Relaxed structures: Pnma Co2Si(100) on C2/m Ca3V2O8(100)

3 cells of Co2Si(100) on 2 of Ca3V2O8(100), with [001] along [001]; the film is strained by +0.8% and −0.1% in the plane and +0.0% along its normal. The learned potential PET-MAD placed the film on the substrate, for up to three pairs of terminations. DFT then relaxed up to 6 Å on each side of the interface, with the rest of the substrate held and the rest of the film rigid, and the same atoms of each slab alone.

The interface (30 Ca, 60 Co, 80 O, 30 Si and 20 V atoms), relaxed in r2SCAN+rVV10:
220
Lattice="0 7.0354 0 -10.9668 0 0 0 0 48" pbc="T T F"
O -8.87 4.153 7.236
O -3.386 4.153 7.236
O -8.957 1.525 7.984
O -3.473 1.525 7.984
Ca -10.889 4.885 7.959
Ca -5.406 4.885 7.959
V -8.394 3.038 8.408
V -2.911 3.038 8.408
O -6.66 3.152 8.784
O -1.176 3.152 8.784
O -6.8 6.466 9.026
O -1.317 6.466 9.026
O -9.698 6.131 9.45
O -4.215 6.131 9.45
Ca -10.734 1.307 9.489
Ca -5.25 1.307 9.489
O -9.394 3.381 9.805
O -3.91 3.381 9.805
V -8.136 6.451 10.1
V -2.652 6.451 10.1
O -8.272 0.863 10.971
O -2.788 0.863 10.971
Ca -10.896 4.714 11.138
Ca -5.413 4.714 11.138
O -7.832 5.219 11.256
O -2.349 5.219 11.256
O -5.661 2.42 11.563
O -0.178 2.42 11.563
Ca -8.152 2.927 11.902
Ca -2.669 2.927 11.902
O -10.9 6.73 12.074
O -5.417 6.73 12.074
V -5.483 1.21 12.775
V 0 1.21 12.775
O -9.564 4.289 13.444
O -6.886 4.289 13.444
O -4.081 4.289 13.444
O -1.403 4.289 13.444
Ca -8.225 6.346 13.596
Ca -2.742 6.346 13.596
O -9.564 1.368 13.747
O -6.886 1.368 13.747
O -4.081 1.368 13.747
O -1.403 1.368 13.747
V -5.483 4.446 14.417
V 0 4.446 14.417
O -5.483 5.962 15.16
O 0 5.962 15.16
Ca -8.225 2.64 15.258
Ca -2.742 2.64 15.258
O -5.483 3.215 15.612
O 0 3.215 15.612
O -8.225 0.326 15.839
O -2.742 0.326 15.839
Ca -5.483 0.901 16.193
Ca 0 0.901 16.193
O -8.225 4.614 16.291
O -2.742 4.614 16.291
V -8.225 6.13 17.035
V -2.742 6.13 17.035
O -9.628 2.173 17.704
O -6.822 2.173 17.704
O -4.144 2.173 17.704
O -1.339 2.173 17.704
Ca -5.483 4.231 17.855
Ca 0 4.231 17.855
O -9.628 6.288 18.007
O -6.822 6.288 18.007
O -4.144 6.288 18.007
O -1.339 6.288 18.007
V -8.225 2.331 18.676
V -2.742 2.331 18.676
O -8.225 3.847 19.42
O -2.742 3.847 19.42
Ca -5.483 0.525 19.518
Ca 0 0.525 19.518
O -8.225 1.1 19.871
O -2.742 1.1 19.871
O -5.483 5.246 20.099
O 0 5.246 20.099
Ca -8.225 5.821 20.453
Ca -2.742 5.821 20.453
O -5.483 2.499 20.55
O 0 2.499 20.55
V -5.483 4.015 21.294
V 0 4.015 21.294
O -9.564 0.058 21.964
O -6.886 0.058 21.964
O -4.081 0.058 21.964
O -1.403 0.058 21.964
Ca -8.225 2.115 22.115
Ca -2.742 2.115 22.115
O -9.564 4.173 22.267
O -6.886 4.173 22.267
O -4.081 4.173 22.267
O -1.403 4.173 22.267
V -5.479 0.157 22.907
V -10.964 0.329 22.932
O -0.146 1.913 23.421
O -5.484 1.644 23.685
Ca -2.76 5.687 23.684
Ca -8.417 5.887 24.079
O -5.305 5.981 24.145
O -2.846 3.212 24.235
O -8.457 1.319 24.252
O -10.864 6.296 24.312
Ca -5.202 3.691 24.513
Ca -0.389 3.88 24.539
O -2.917 0.581 24.805
O -9.155 3.956 25.234
V -2.711 2.093 25.527
V -8.384 2.422 25.548
Ca -5.436 0.494 25.911
O -6.735 2.726 25.916
O -2.097 5.146 25.863
O -7.378 6.315 26.091
O -1.148 2.328 26.177
O -4.142 2.381 26.421
Ca -0.128 0.383 26.732
O -9.241 1.889 26.894
V -2.316 5.261 27.564
Ca -9.643 3.997 27.848
O -2.181 6.996 27.839
O -9.39 6.439 27.909
V -7.595 6.352 27.873
O -6.24 0.632 27.959
Ca -5.68 3.005 28.031
O -3.846 4.617 28.139
O -7.392 4.59 28.153
O -0.828 4.585 28.19
Co -9.463 0.275 29.61
Co -2.232 0.422 29.644
Co -5.96 0.404 29.72
Co -7.608 4.419 30.018
Co -0.524 4.393 30.023
Co -3.992 4.467 30.016
Co -7.694 1.911 30.734
Co -4.07 1.946 30.736
Co -0.382 1.923 30.684
Si -4.055 6.704 30.748
Si -0.402 6.669 30.712
Si -9.523 3.208 30.835
Si -7.716 6.609 30.781
Si -5.867 3.208 31.04
Si -2.233 3.158 30.99
Co -9.569 5.419 31.353
Co -5.835 5.472 31.415
Co -2.234 5.471 31.4
Co -9.537 0.826 31.963
Co -5.883 0.829 32.033
Co -2.216 0.85 31.995
Co -7.725 3.904 32.34
Co -0.377 3.896 32.338
Co -4.041 3.929 32.352
Co -7.707 6.341 33.033
Co -4.04 6.364 33.043
Co -0.392 6.353 33.003
Si -7.72 1.647 33.1
Si -0.384 1.649 33.087
Si -4.045 1.661 33.103
Si -9.542 5.128 33.593
Si -5.872 5.145 33.631
Si -2.213 5.142 33.617
Co -9.534 2.829 33.748
Co -5.883 2.838 33.724
Co -2.212 2.836 33.727
Co -9.534 0.398 34.357
Co -5.877 0.405 34.378
Co -2.212 0.404 34.369
Co -7.71 4.364 34.748
Co -0.393 4.365 34.75
Co -4.044 4.36 34.753
Co -7.704 1.911 35.388
Co -4.048 1.911 35.388
Co -0.392 1.911 35.388
Si -7.704 6.631 35.513
Si -4.048 6.631 35.513
Si -0.392 6.631 35.513
Si -9.531 3.113 35.995
Si -5.875 3.113 35.995
Si -2.219 3.113 35.995
Co -9.532 5.436 36.141
Co -5.877 5.436 36.141
Co -2.221 5.436 36.141
Co -9.532 0.807 36.76
Co -5.876 0.807 36.76
Co -2.22 0.807 36.76
Co -7.704 3.923 37.125
Co -4.048 3.923 37.125
Co -0.392 3.923 37.125
Si -7.703 1.612 37.832
Si -4.047 1.612 37.832
Si -0.392 1.612 37.832
Co -7.705 6.323 37.792
Co -4.049 6.323 37.792
Co -0.394 6.323 37.792
Co -9.532 2.812 38.428
Co -5.876 2.812 38.428
Co -2.221 2.812 38.428
Si -9.531 5.165 38.431
Si -5.875 5.165 38.431
Si -2.22 5.165 38.431
Co -9.532 0.44 39.191
Co -5.877 0.44 39.191
Co -2.221 0.44 39.191
Co -7.704 4.257 39.542
Co -4.049 4.257 39.542
Co -0.393 4.257 39.542
Co -7.702 1.919 40.042
Co -4.046 1.919 40.042
Co -0.391 1.919 40.042
Si -7.705 6.587 40.185
Si -4.05 6.587 40.185
Si -0.394 6.587 40.185
Si -9.53 3.158 40.647
Si -5.875 3.158 40.647
Si -2.219 3.158 40.647
Co -9.533 5.404 40.762
Co -5.877 5.404 40.762
Co -2.222 5.404 40.762

The strained slab of Pnma Co2Si(100) alone (60 Co and 30 Si atoms), relaxed in r2SCAN+rVV10:
90
Lattice="0 7.0354 0 -10.9668 0 0 0 0 25.6" pbc="T T F"
Co -9.53 0.732 7.326
Co -5.88 0.733 7.326
Co -2.222 0.751 7.326
Co -7.705 4.385 7.571
Co -4.053 4.382 7.568
Co -0.392 4.381 7.568
Si -7.705 6.642 8.117
Si -4.053 6.637 8.108
Si -0.392 6.637 8.108
Si -9.534 3.219 8.31
Si -5.877 3.219 8.315
Si -2.222 3.223 8.305
Co -7.705 1.936 8.402
Co -4.05 1.932 8.404
Co -0.394 1.932 8.404
Co -9.532 5.514 8.865
Co -5.879 5.514 8.866
Co -2.222 5.523 8.856
Co -9.532 0.859 9.577
Co -5.878 0.859 9.577
Co -2.222 0.861 9.578
Co -7.706 3.958 9.859
Co -4.047 3.958 9.857
Co -0.396 3.958 9.857
Co -7.705 6.386 10.5
Co -4.05 6.388 10.495
Co -0.394 6.388 10.495
Si -7.705 1.678 10.693
Si -4.05 1.679 10.693
Si -0.393 1.679 10.693
Si -9.535 5.178 11.104
Si -5.876 5.178 11.104
Si -2.222 5.174 11.093
Co -9.533 2.883 11.272
Co -5.877 2.883 11.271
Co -2.222 2.881 11.273
Co -9.534 0.421 11.904
Co -5.877 0.421 11.904
Co -2.222 0.417 11.905
Co -7.706 4.417 12.268
Co -4.048 4.418 12.267
Co -0.396 4.418 12.267
Co -7.705 1.957 12.926
Co -4.05 1.957 12.926
Co -0.394 1.957 12.926
Si -7.705 6.676 13.052
Si -4.05 6.676 13.052
Si -0.394 6.676 13.052
Si -9.532 3.158 13.533
Si -5.877 3.158 13.533
Si -2.221 3.158 13.533
Co -9.534 5.481 13.679
Co -5.878 5.481 13.679
Co -2.223 5.481 13.679
Co -9.533 0.853 14.298
Co -5.878 0.853 14.298
Co -2.222 0.853 14.298
Co -7.705 3.969 14.663
Co -4.05 3.969 14.663
Co -0.394 3.969 14.663
Co -7.707 6.369 15.33
Co -4.051 6.369 15.33
Co -0.396 6.369 15.33
Si -7.705 1.658 15.37
Si -4.049 1.658 15.37
Si -0.394 1.658 15.37
Co -9.534 2.857 15.966
Co -5.878 2.857 15.966
Co -2.223 2.857 15.966
Si -9.533 5.211 15.97
Si -5.877 5.211 15.97
Si -2.222 5.211 15.97
Co -9.534 0.486 16.73
Co -5.879 0.486 16.73
Co -2.223 0.486 16.73
Co -7.706 4.302 17.08
Co -4.051 4.302 17.08
Co -0.395 4.302 17.08
Co -7.704 1.964 17.581
Co -4.048 1.964 17.581
Co -0.393 1.964 17.581
Si -7.707 6.633 17.723
Si -4.051 6.633 17.723
Si -0.396 6.633 17.723
Si -9.532 3.204 18.185
Si -5.877 3.204 18.185
Si -2.221 3.204 18.185
Co -9.535 5.449 18.3
Co -5.879 5.449 18.3
Co -2.223 5.449 18.3

The interface (30 Ca, 60 Co, 80 O, 30 Si and 20 V atoms), relaxed in r2SCAN+rVV10:
220
Lattice="0 7.0354 0 -10.9668 0 0 0 0 48" pbc="T T F"
O -8.87 4.153 7.128
O -3.386 4.153 7.128
O -8.957 1.525 7.876
O -3.473 1.525 7.876
Ca -10.889 4.885 7.851
Ca -5.406 4.885 7.851
V -8.394 3.038 8.3
V -2.911 3.038 8.3
O -6.66 3.152 8.677
O -1.176 3.152 8.677
O -6.8 6.466 8.918
O -1.317 6.466 8.918
O -9.698 6.131 9.342
O -4.215 6.131 9.342
Ca -10.734 1.307 9.381
Ca -5.25 1.307 9.381
O -9.394 3.381 9.697
O -3.91 3.381 9.697
V -8.136 6.451 9.992
V -2.652 6.451 9.992
O -8.272 0.863 10.864
O -2.788 0.863 10.864
Ca -10.896 4.714 11.03
Ca -5.413 4.714 11.03
O -7.832 5.219 11.149
O -2.349 5.219 11.149
O -5.661 2.42 11.456
O -0.178 2.42 11.456
Ca -8.152 2.927 11.795
Ca -2.669 2.927 11.795
O -10.9 6.73 11.966
O -5.417 6.73 11.966
V -5.483 1.21 12.667
V 0 1.21 12.667
O -9.564 4.289 13.337
O -6.886 4.289 13.337
O -4.081 4.289 13.337
O -1.403 4.289 13.337
Ca -8.225 6.346 13.488
Ca -2.742 6.346 13.488
O -9.564 1.368 13.639
O -6.886 1.368 13.639
O -4.081 1.368 13.639
O -1.403 1.368 13.639
V -5.483 4.446 14.309
V 0 4.446 14.309
O -5.483 5.962 15.053
O 0 5.962 15.053
Ca -8.225 2.64 15.15
Ca -2.742 2.64 15.15
O -5.483 3.215 15.504
O 0 3.215 15.504
O -8.225 0.326 15.732
O -2.742 0.326 15.732
Ca -5.483 0.901 16.085
Ca 0 0.901 16.085
O -8.225 4.614 16.183
O -2.742 4.614 16.183
V -8.225 6.13 16.927
V -2.742 6.13 16.927
O -9.628 2.173 17.597
O -6.822 2.173 17.597
O -4.144 2.173 17.597
O -1.339 2.173 17.597
Ca -5.483 4.231 17.748
Ca 0 4.231 17.748
O -9.628 6.288 17.899
O -6.822 6.288 17.899
O -4.144 6.288 17.899
O -1.339 6.288 17.899
V -8.225 2.331 18.569
V -2.742 2.331 18.569
O -8.225 3.847 19.313
O -2.742 3.847 19.313
Ca -5.483 0.525 19.41
Ca 0 0.525 19.41
O -8.225 1.1 19.764
O -2.742 1.1 19.764
O -5.483 5.246 19.992
O 0 5.246 19.992
Ca -8.225 5.821 20.345
Ca -2.742 5.821 20.345
O -5.483 2.499 20.443
O 0 2.499 20.443
V -5.483 4.015 21.187
V 0 4.015 21.187
O -9.564 0.058 21.857
O -6.886 0.058 21.857
O -4.081 0.058 21.857
O -1.403 0.058 21.857
Ca -8.225 2.115 22.008
Ca -2.742 2.115 22.008
O -9.564 4.173 22.159
O -6.886 4.173 22.159
O -4.081 4.173 22.159
O -1.403 4.173 22.159
V -5.484 0.155 22.844
V -0.001 0.23 22.803
O -10.934 1.712 23.603
O -5.484 1.656 23.578
Ca -2.587 5.396 23.695
Ca -8.245 5.59 23.677
O -10.911 6.003 23.951
O -5.613 5.965 24.087
O -8.191 3.163 24.214
O -3.049 3.148 24.291
Ca -5.397 3.657 24.548
O -2.656 0.429 24.559
Ca -10.736 3.675 24.777
O -7.841 0.528 25.011
V -2.801 1.874 25.415
V -8.119 2.12 25.57
O -9.154 5.219 25.826
O -1.428 5.049 25.911
Ca -0.133 0.115 25.973
Ca -5.735 0.095 26.218
O -1.291 2.151 26.162
O -9.66 2.204 26.302
O -4.177 1.856 26.429
O -6.712 2.616 26.443
O -4.263 5.159 26.45
V -2.642 5.311 27.113
V -8.784 5.518 27.472
O -7.072 5.953 27.741
O -2.26 6.9 27.678
O -9.84 6.867 27.834
Ca -4.983 3.394 27.937
Ca -0.401 2.83 28.102
O -2.538 3.904 28.165
O -9.509 4.169 28.286
Co -6.429 6.463 29.525
Co -2.535 6.805 29.523
Co -9.928 6.843 29.68
Co -2.609 4.329 30.025
Co -9.878 4.352 30.133
Si -6.337 1.768 30.193
Si -2.599 1.969 30.371
Co -6.261 4.101 30.436
Si -9.884 2.012 30.456
Si -4.466 5.507 30.501
Si -0.777 5.456 30.672
Si -8.072 5.43 30.81
Co -4.444 0.702 30.896
Co -8.124 0.677 31.003
Co -0.775 0.713 30.979
Co -4.385 3.078 31.427
Co -8.104 3.069 31.504
Co -0.781 3.119 31.455
Co -9.942 6.209 31.946
Co -6.22 6.233 31.916
Co -2.635 6.182 31.853
Co -6.255 1.621 32.506
Co -9.926 1.597 32.647
Co -2.603 1.598 32.589
Si -9.92 3.939 32.618
Si -2.619 3.938 32.597
Si -6.239 3.925 32.706
Si -4.437 0.404 33.144
Si -8.073 0.414 33.218
Si -0.792 0.387 33.202
Co -8.08 5.138 33.272
Co -4.428 5.137 33.285
Co -0.796 5.121 33.267
Co -8.074 2.706 33.894
Co -4.435 2.7 33.87
Co -0.789 2.709 33.895
Co -9.921 6.651 34.329
Co -6.247 6.672 34.318
Co -2.615 6.659 34.303
Co -9.918 4.219 34.903
Co -6.261 4.225 34.94
Co -2.606 4.22 34.903
Si -9.917 1.911 35.06
Si -6.261 1.911 35.06
Si -2.606 1.911 35.06
Si -8.089 5.429 35.555
Si -4.434 5.429 35.555
Si -0.778 5.429 35.555
Co -8.089 0.709 35.681
Co -4.434 0.709 35.681
Co -0.778 0.709 35.681
Co -8.089 3.124 36.288
Co -4.434 3.124 36.288
Co -0.778 3.124 36.288
Co -9.918 6.24 36.689
Co -6.262 6.24 36.689
Co -2.607 6.24 36.689
Co -9.917 1.608 37.344
Co -6.261 1.608 37.344
Co -2.606 1.608 37.344
Si -9.916 3.933 37.37
Si -6.261 3.933 37.37
Si -2.605 3.933 37.37
Si -8.088 0.393 37.95
Si -4.432 0.393 37.95
Si -0.777 0.393 37.95
Co -8.09 5.108 38.005
Co -4.434 5.108 38.005
Co -0.778 5.108 38.005
Co -8.089 2.696 38.657
Co -4.433 2.696 38.657
Co -0.777 2.696 38.657
Co -9.916 6.571 39.13
Co -6.26 6.571 39.13
Co -2.605 6.571 39.13
Co -9.916 4.216 39.606
Co -6.261 4.216 39.606
Co -2.605 4.216 39.606
Si -9.915 1.937 39.957
Si -6.26 1.937 39.957
Si -2.604 1.937 39.957
Co -8.088 0.703 40.287
Co -4.432 0.703 40.287
Co -0.777 0.703 40.287
Si -8.088 5.442 40.292
Si -4.433 5.442 40.292
Si -0.777 5.442 40.292
Co -8.087 3.16 40.864
Co -4.431 3.16 40.864
Co -0.775 3.16 40.864

The strained slab of Pnma Co2Si(100) alone (60 Co and 30 Si atoms), relaxed in r2SCAN+rVV10:
90
Lattice="0 7.0354 0 -10.9668 0 0 0 0 25.6" pbc="T T F"
Co -9.927 6.734 7.223
Co -6.271 6.734 7.223
Co -2.616 6.734 7.223
Si -9.927 1.964 7.776
Si -6.271 1.963 7.776
Si -2.616 1.964 7.776
Co -9.927 4.272 7.801
Co -6.271 4.271 7.801
Co -2.616 4.272 7.801
Si -8.099 5.465 8.166
Si -4.444 5.465 8.166
Si -0.788 5.464 8.167
Co -8.099 0.706 8.497
Co -4.444 0.706 8.497
Co -0.788 0.706 8.497
Co -8.099 3.054 8.96
Co -4.444 3.054 8.96
Co -0.788 3.054 8.96
Co -9.927 6.247 9.441
Co -6.271 6.247 9.441
Co -2.616 6.247 9.441
Co -9.927 1.614 10.076
Co -6.271 1.614 10.076
Co -2.616 1.614 10.076
Si -9.927 3.935 10.125
Si -6.271 3.935 10.125
Si -2.616 3.935 10.125
Si -8.099 0.428 10.721
Si -4.444 0.428 10.721
Si -0.788 0.428 10.721
Co -8.099 5.146 10.756
Co -4.444 5.146 10.756
Co -0.788 5.146 10.756
Co -8.099 2.723 11.38
Co -4.444 2.723 11.38
Co -0.788 2.723 11.38
Co -9.927 6.672 11.822
Co -6.271 6.672 11.822
Co -2.616 6.672 11.822
Co -9.927 4.237 12.406
Co -6.271 4.237 12.406
Co -2.616 4.237 12.406
Si -9.927 1.926 12.558
Si -6.271 1.926 12.558
Si -2.616 1.926 12.558
Si -8.099 5.443 13.053
Si -4.444 5.443 13.053
Si -0.788 5.443 13.053
Co -8.099 0.724 13.178
Co -4.444 0.724 13.178
Co -0.788 0.724 13.178
Co -8.099 3.139 13.785
Co -4.444 3.139 13.785
Co -0.788 3.139 13.785
Co -9.928 6.255 14.187
Co -6.272 6.255 14.187
Co -2.616 6.255 14.187
Co -9.927 1.623 14.841
Co -6.271 1.623 14.841
Co -2.616 1.623 14.841
Si -9.926 3.948 14.868
Si -6.271 3.948 14.868
Si -2.615 3.948 14.868
Si -8.098 0.408 15.448
Si -4.442 0.408 15.448
Si -0.787 0.408 15.448
Co -8.1 5.123 15.502
Co -4.444 5.123 15.502
Co -0.788 5.123 15.502
Co -8.099 2.71 16.154
Co -4.443 2.71 16.154
Co -0.787 2.71 16.154
Co -9.926 6.585 16.627
Co -6.27 6.585 16.627
Co -2.615 6.585 16.627
Co -9.926 4.23 17.104
Co -6.271 4.23 17.104
Co -2.615 4.23 17.104
Si -9.925 1.951 17.455
Si -6.27 1.951 17.455
Si -2.614 1.951 17.455
Co -8.098 0.717 17.785
Co -4.442 0.717 17.785
Co -0.787 0.717 17.785
Si -8.098 5.457 17.79
Si -4.443 5.457 17.79
Si -0.787 5.457 17.79
Co -8.097 3.175 18.362
Co -4.441 3.175 18.362
Co -0.785 3.175 18.362

The interface (30 Ca, 60 Co, 80 O, 30 Si and 20 V atoms), relaxed in r2SCAN+rVV10:
220
Lattice="0 7.0354 0 -10.9668 0 0 0 0 48" pbc="T T F"
O -8.87 4.153 7.077
O -3.386 4.153 7.077
O -8.957 1.525 7.825
O -3.473 1.525 7.825
Ca -10.889 4.885 7.8
Ca -5.406 4.885 7.8
V -8.394 3.038 8.248
V -2.911 3.038 8.248
O -6.66 3.152 8.625
O -1.176 3.152 8.625
O -6.8 6.466 8.867
O -1.317 6.466 8.867
Ca -10.734 1.307 9.33
Ca -5.25 1.307 9.33
O -9.698 6.131 9.291
O -4.215 6.131 9.291
O -9.394 3.381 9.645
O -3.91 3.381 9.645
V -8.136 6.451 9.94
V -2.652 6.451 9.94
O -8.272 0.863 10.812
O -2.788 0.863 10.812
Ca -10.896 4.714 10.979
Ca -5.413 4.714 10.979
O -7.832 5.219 11.097
O -2.349 5.219 11.097
O -5.661 2.42 11.404
O -0.178 2.42 11.404
Ca -8.152 2.927 11.743
Ca -2.669 2.927 11.743
O -10.9 6.73 11.915
O -5.417 6.73 11.915
V -5.483 1.21 12.615
V 0 1.21 12.615
O -9.564 4.289 13.285
O -6.886 4.289 13.285
O -4.081 4.289 13.285
O -1.403 4.289 13.285
Ca -8.225 6.346 13.436
Ca -2.742 6.346 13.436
O -9.564 1.368 13.588
O -6.886 1.368 13.588
O -4.081 1.368 13.588
O -1.403 1.368 13.588
V -5.483 4.446 14.257
V 0 4.446 14.257
O -5.483 5.962 15.001
O 0 5.962 15.001
Ca -8.225 2.64 15.099
Ca -2.742 2.64 15.099
O -5.483 3.215 15.452
O 0 3.215 15.452
O -8.225 0.326 15.68
O -2.742 0.326 15.68
Ca -5.483 0.901 16.034
Ca 0 0.901 16.034
O -8.225 4.614 16.131
O -2.742 4.614 16.131
V -8.225 6.13 16.875
V -2.742 6.13 16.875
O -9.628 2.173 17.545
O -6.822 2.173 17.545
O -4.144 2.173 17.545
O -1.339 2.173 17.545
Ca -5.483 4.231 17.696
Ca 0 4.231 17.696
O -9.628 6.288 17.847
O -6.822 6.288 17.847
O -4.144 6.288 17.847
O -1.339 6.288 17.847
V -8.225 2.331 18.517
V -2.742 2.331 18.517
O -8.225 3.847 19.261
O -2.742 3.847 19.261
Ca -5.483 0.525 19.359
Ca 0 0.525 19.359
O -8.225 1.1 19.712
O -2.742 1.1 19.712
O -5.483 5.246 19.94
O 0 5.246 19.94
Ca -8.225 5.821 20.294
Ca -2.742 5.821 20.294
O -5.483 2.499 20.391
O 0 2.499 20.391
V -5.483 4.015 21.135
V 0 4.015 21.135
O -9.564 0.058 21.805
O -6.886 0.058 21.805
O -4.081 0.058 21.805
O -1.403 0.058 21.805
Ca -8.225 2.115 21.956
Ca -2.742 2.115 21.956
O -9.564 4.173 22.107
O -6.886 4.173 22.107
O -4.081 4.173 22.107
O -1.403 4.173 22.107
V -5.483 0.268 22.742
V 0.001 0.156 22.791
O -0.001 1.663 23.511
O -5.485 1.779 23.491
Ca -2.873 5.52 23.637
Ca -8.086 5.508 23.654
O -5.479 6.057 23.892
O 0 5.988 24.061
O -8.518 3.238 24.283
O -2.469 3.245 24.262
Ca -0.007 3.696 24.304
O -8.324 0.503 24.646
O -2.668 0.518 24.613
Ca -5.461 3.669 24.736
V -2.656 1.998 25.433
V -8.289 1.994 25.453
O -6.95 5.152 25.779
O -3.981 5.163 25.781
Ca -5.457 0.085 25.998
Ca -10.929 0.053 26.214
O -6.747 2.199 26.173
O -4.179 2.206 26.187
O -9.614 2.064 26.524
O -1.287 2.079 26.453
O -1.397 5.326 26.832
O -9.52 5.327 26.853
V -7.829 5.415 27.222
V -3.085 5.418 27.217
Ca -10.952 3.528 27.718
O -7.17 6.9 27.797
O -3.725 6.909 27.793
Ca -5.463 2.685 28.088
O -3.633 4.149 28.371
O -7.272 4.152 28.377
Co -7.265 7.029 29.71
Co -3.616 7.024 29.706
Si -7.231 4.698 30.042
Si -3.651 4.692 30.037
Co -10.925 7.015 29.965
Si -10.922 4.821 30.223
Si -9.082 1.127 30.442
Si -1.8 1.129 30.438
Si -5.44 1.025 30.552
Co -1.771 3.474 30.749
Co -5.441 3.403 30.843
Co -9.109 3.473 30.752
Co -9.043 5.844 31.178
Co -5.44 5.8 31.156
Co -1.839 5.843 31.176
Co -10.925 2.006 31.504
Co -7.281 1.97 31.507
Co -3.6 1.97 31.505
Co -7.276 4.389 32.299
Co -3.604 4.389 32.297
Si -10.925 6.729 32.279
Si -7.253 6.737 32.281
Si -3.627 6.737 32.282
Co -10.924 4.386 32.368
Co -9.097 0.86 32.924
Co -5.44 0.882 32.923
Co -1.784 0.86 32.923
Si -9.096 3.184 32.929
Si -1.785 3.184 32.928
Si -5.44 3.226 33.008
Co -9.093 5.492 33.61
Co -5.44 5.5 33.607
Co -1.788 5.492 33.609
Co -10.924 2.358 33.976
Co -7.276 2.363 33.974
Co -3.605 2.363 33.974
Co -10.924 6.984 34.587
Co -7.267 6.985 34.592
Co -3.613 6.985 34.592
Si -7.269 4.673 34.743
Si -3.612 4.673 34.743
Si -10.924 4.682 34.766
Si -9.096 1.156 35.23
Si -5.441 1.156 35.23
Si -1.785 1.156 35.23
Co -9.096 3.472 35.355
Co -5.44 3.472 35.355
Co -1.785 3.472 35.355
Co -9.095 5.909 36.001
Co -5.44 5.909 36.001
Co -1.784 5.909 36.001
Co -10.925 1.926 36.352
Co -7.269 1.926 36.352
Co -3.614 1.926 36.352
Co -10.924 4.387 36.999
Co -7.268 4.387 36.999
Co -3.613 4.387 36.999
Si -10.923 6.692 37.153
Si -7.267 6.692 37.153
Si -3.612 6.692 37.153
Si -9.095 3.172 37.571
Si -5.44 3.172 37.571
Si -1.784 3.172 37.571
Co -9.096 0.848 37.789
Co -5.441 0.848 37.789
Co -1.785 0.848 37.789
Co -9.094 5.439 38.406
Co -5.439 5.439 38.406
Co -1.783 5.439 38.406
Co -10.922 2.376 38.686
Co -7.267 2.376 38.686
Co -3.611 2.376 38.686
Co -10.923 7.005 39.412
Co -7.268 7.005 39.412
Co -3.612 7.005 39.412
Co -9.095 3.419 39.894
Co -5.44 3.419 39.894
Co -1.784 3.419 39.894
Si -10.922 4.714 39.898
Si -7.266 4.714 39.898
Si -3.611 4.714 39.898
Si -9.096 1.084 40.15
Si -5.44 1.084 40.15
Si -1.785 1.084 40.15
Co -9.094 5.853 40.679
Co -5.438 5.853 40.679
Co -1.783 5.853 40.679
Co -10.923 2.255 40.918
Co -7.267 2.255 40.918
Co -3.612 2.255 40.918

The strained slab of Pnma Co2Si(100) alone (60 Co and 30 Si atoms), relaxed in r2SCAN+rVV10:
90
Lattice="0 7.0354 0 -10.9668 0 0 0 0 24" pbc="T T F"
Co -10.922 6.953 6.535
Co -7.267 6.953 6.535
Co -3.611 6.953 6.535
Si -10.922 4.718 6.63
Si -7.266 4.718 6.63
Si -3.611 4.718 6.63
Si -9.094 1.104 7.065
Si -5.439 1.104 7.065
Si -1.783 1.104 7.065
Co -9.094 3.466 7.253
Co -5.439 3.467 7.252
Co -1.783 3.466 7.252
Co -9.094 5.801 7.75
Co -5.439 5.801 7.75
Co -1.783 5.801 7.75
Co -10.922 1.994 8.084
Co -7.266 1.994 8.084
Co -3.611 1.994 8.084
Si -10.922 6.726 8.845
Si -7.266 6.725 8.845
Si -3.611 6.725 8.845
Co -10.922 4.375 8.859
Co -7.266 4.375 8.858
Co -3.611 4.375 8.858
Co -9.094 0.853 9.495
Co -5.439 0.853 9.495
Co -1.783 0.853 9.495
Si -9.094 3.168 9.451
Si -5.439 3.168 9.45
Si -1.783 3.168 9.451
Co -9.094 5.464 10.153
Co -5.439 5.464 10.153
Co -1.783 5.464 10.153
Co -10.922 2.361 10.529
Co -7.267 2.361 10.529
Co -3.611 2.361 10.529
Co -10.922 6.969 11.14
Co -7.266 6.969 11.14
Co -3.611 6.969 11.14
Si -10.922 4.663 11.309
Si -7.266 4.663 11.309
Si -3.611 4.663 11.309
Si -9.095 1.142 11.782
Si -5.439 1.142 11.782
Si -1.783 1.142 11.782
Co -9.094 3.458 11.908
Co -5.439 3.458 11.908
Co -1.783 3.458 11.908
Co -9.094 5.895 12.554
Co -5.438 5.895 12.554
Co -1.783 5.895 12.554
Co -10.923 1.912 12.905
Co -7.268 1.912 12.905
Co -3.612 1.912 12.905
Co -10.922 4.373 13.552
Co -7.267 4.373 13.552
Co -3.611 4.373 13.552
Si -10.921 6.678 13.706
Si -7.266 6.678 13.706
Si -3.61 6.678 13.706
Si -9.094 3.158 14.124
Si -5.438 3.158 14.124
Si -1.782 3.158 14.124
Co -9.095 0.834 14.342
Co -5.439 0.834 14.342
Co -1.784 0.834 14.342
Co -9.093 5.426 14.959
Co -5.437 5.426 14.959
Co -1.782 5.426 14.959
Co -10.921 2.362 15.238
Co -7.265 2.362 15.238
Co -3.61 2.362 15.238
Co -10.922 6.991 15.965
Co -7.266 6.991 15.965
Co -3.611 6.991 15.965
Co -9.094 3.405 16.447
Co -5.438 3.405 16.447
Co -1.783 3.405 16.447
Si -10.921 4.7 16.451
Si -7.265 4.7 16.451
Si -3.609 4.7 16.451
Si -9.094 1.07 16.703
Si -5.439 1.07 16.703
Si -1.783 1.07 16.703
Co -9.092 5.839 17.231
Co -5.437 5.839 17.231
Co -1.781 5.839 17.231
Co -10.921 2.242 17.471
Co -7.266 2.242 17.471
Co -3.61 2.242 17.471
